Relaxed structures: I4/mcm TlInSe2(100) on Fm-3m SrF2(111)

1 cell of TlInSe2(100) on 4 of SrF2(111), with [001] along [1-21]; the film is strained by +3.0% and +1.2% in the plane and −1.3% along its normal. The learned potential PET-MAD placed the film on the substrate, for up to three pairs of terminations. DFT then relaxed up to 6 Å on each side of the interface, with the rest of the substrate held and the rest of the film rigid, and the same atoms of each slab alone.

The interface (48 F, 12 In, 24 Se, 24 Sr and 12 Tl atoms), relaxed in r2SCAN+rVV10:
120
Lattice="0 7.0715 0 -8.1655 0 0 0 0 57.6" pbc="T T F"
F -8.161 0.002 7.184
F -4.078 0.002 7.184
F -6.12 3.538 7.184
F -2.037 3.538 7.184
Sr -6.122 1.178 7.999
Sr -2.039 1.178 7.999
Sr -8.164 4.714 7.999
Sr -4.081 4.714 7.999
F -8.162 2.357 8.838
F -4.079 2.357 8.838
F -6.12 5.893 8.838
F -2.038 5.893 8.838
F -6.123 1.18 10.476
F -2.04 1.18 10.476
F -8.164 4.716 10.476
F -4.081 4.716 10.476
Sr -4.085 2.357 11.315
Sr -0.002 2.357 11.315
Sr -6.126 5.893 11.315
Sr -2.043 5.893 11.315
F -4.083 0 12.152
F 0 0 12.152
F -6.124 3.536 12.152
F -2.041 3.536 12.152
F -4.083 2.357 13.819
F 0 2.357 13.819
F -6.124 5.893 13.819
F -2.041 5.893 13.819
Sr -4.083 0 14.652
Sr 0 0 14.652
Sr -6.124 3.536 14.652
Sr -2.041 3.536 14.652
F -6.124 1.179 15.485
F -2.041 1.179 15.485
F -4.083 4.714 15.485
F 0 4.714 15.485
F -4.083 0 17.152
F 0 0 17.152
F -6.124 3.536 17.152
F -2.041 3.536 17.152
Sr -6.124 1.179 17.985
Sr -2.041 1.179 17.985
Sr -4.083 4.714 17.985
Sr 0 4.714 17.985
F -4.083 2.357 18.819
F 0 2.357 18.819
F -6.124 5.893 18.819
F -2.041 5.893 18.819
F -6.124 1.179 20.486
F -2.041 1.179 20.486
F -4.083 4.714 20.486
F 0 4.714 20.486
Sr -8.162 2.352 21.322
Sr -4.088 2.362 21.31
Sr -6.128 5.888 21.322
Sr -2.036 5.898 21.31
F -4.086 0.005 22.154
F -6.13 3.532 22.167
F -2.039 3.541 22.154
F -8.16 7.067 22.167
F -0.007 2.337 23.813
F -4.086 2.385 23.793
F -6.117 5.872 23.813
F -2.04 5.92 23.793
Sr -4.083 0.014 24.61
Sr -2.043 3.55 24.61
Sr -6.126 3.529 24.667
Sr 0 7.064 24.667
F -6.1 1.141 25.438
F -0.026 4.676 25.436
F -2.11 1.237 25.518
F -4.014 4.774 25.522
Se -5.702 3.355 27.92
Se -0.434 6.885 27.921
In -7.105 1.558 29.14
In -7.194 5.096 29.148
Tl -2.876 1.448 29.186
Tl -3.26 4.98 29.174
Se -0.425 3.306 30.516
Se -5.701 6.845 30.513
Se -4.446 3.362 31.741
Se -1.673 6.918 31.74
Tl -7.141 1.609 33.096
In -3.058 1.601 33.128
Tl -7.145 5.145 33.123
In -3.061 5.138 33.092
Se -1.674 3.387 34.488
Se -4.446 6.89 34.489
Se -5.757 3.385 35.711
Se -0.361 6.888 35.714
In -7.144 1.602 37.074
Tl -3.063 1.609 37.105
In -7.141 5.137 37.11
Tl -3.058 5.145 37.078
Se -0.363 3.354 38.471
Se -5.756 6.923 38.47
Se -4.444 3.353 39.696
Se -1.675 6.921 39.693
Tl -7.141 1.609 41.06
In -3.058 1.601 41.092
Tl -7.145 5.145 41.087
In -3.061 5.138 41.056
Se -1.674 3.387 42.452
Se -4.446 6.89 42.453
Se -5.757 3.385 43.675
Se -0.361 6.888 43.678
In -7.144 1.602 45.038
Tl -3.058 5.145 45.042
Tl -3.063 1.609 45.069
In -7.141 5.137 45.074
Se -0.372 3.358 46.418
Se -5.749 6.918 46.418
Se -4.478 3.37 47.714
Se -1.64 6.913 47.709
Tl -7.165 1.637 48.909
Tl -7.131 5.173 48.934
In -3.069 1.6 49.116
In -3.058 5.143 49.107
Se -1.631 3.371 50.366
Se -4.498 6.9 50.371

The strained slab of I4/mcm TlInSe2(100) alone (12 In, 24 Se and 12 Tl atoms), relaxed in r2SCAN+rVV10:
48
Lattice="0 7.0715 0 -8.1655 0 0 0 0 35.84" pbc="T T F"
Se -5.769 3.416 6.609
Se -0.356 6.943 6.606
In -7.051 1.581 7.921
In -7.245 5.119 7.932
Tl -2.745 1.316 8.067
Tl -3.377 4.85 8.06
Se -0.382 3.289 9.33
Se -5.737 6.832 9.326
Se -4.467 3.366 10.629
Se -1.645 6.923 10.63
Tl -7.138 1.614 11.959
In -3.055 1.606 11.992
Tl -7.142 5.15 11.986
In -3.058 5.143 11.955
Se -1.671 3.392 13.351
Se -4.442 6.895 13.352
Se -5.754 3.39 14.574
Se -0.358 6.893 14.577
In -7.141 1.607 15.937
Tl -3.055 5.15 15.941
Tl -3.06 1.614 15.968
In -7.138 5.142 15.973
Se -0.36 3.36 17.334
Se -5.753 6.928 17.333
Se -4.441 3.357 18.559
Se -1.672 6.926 18.556
Tl -7.138 1.614 19.923
In -3.058 5.143 19.919
In -3.055 1.606 19.956
Tl -7.142 5.15 19.95
Se -1.671 3.392 21.315
Se -4.442 6.895 21.316
Se -5.754 3.39 22.538
Se -0.358 6.893 22.541
In -7.141 1.607 23.901
Tl -3.06 1.614 23.932
In -7.138 5.142 23.938
Tl -3.055 5.15 23.905
Se -0.369 3.363 25.281
Se -5.746 6.923 25.281
Se -4.475 3.375 26.577
Se -1.637 6.918 26.572
Tl -7.162 1.642 27.772
Tl -7.128 5.178 27.797
In -3.066 1.605 27.979
In -3.055 5.148 27.97
Se -1.628 3.376 29.229
Se -4.495 6.905 29.235
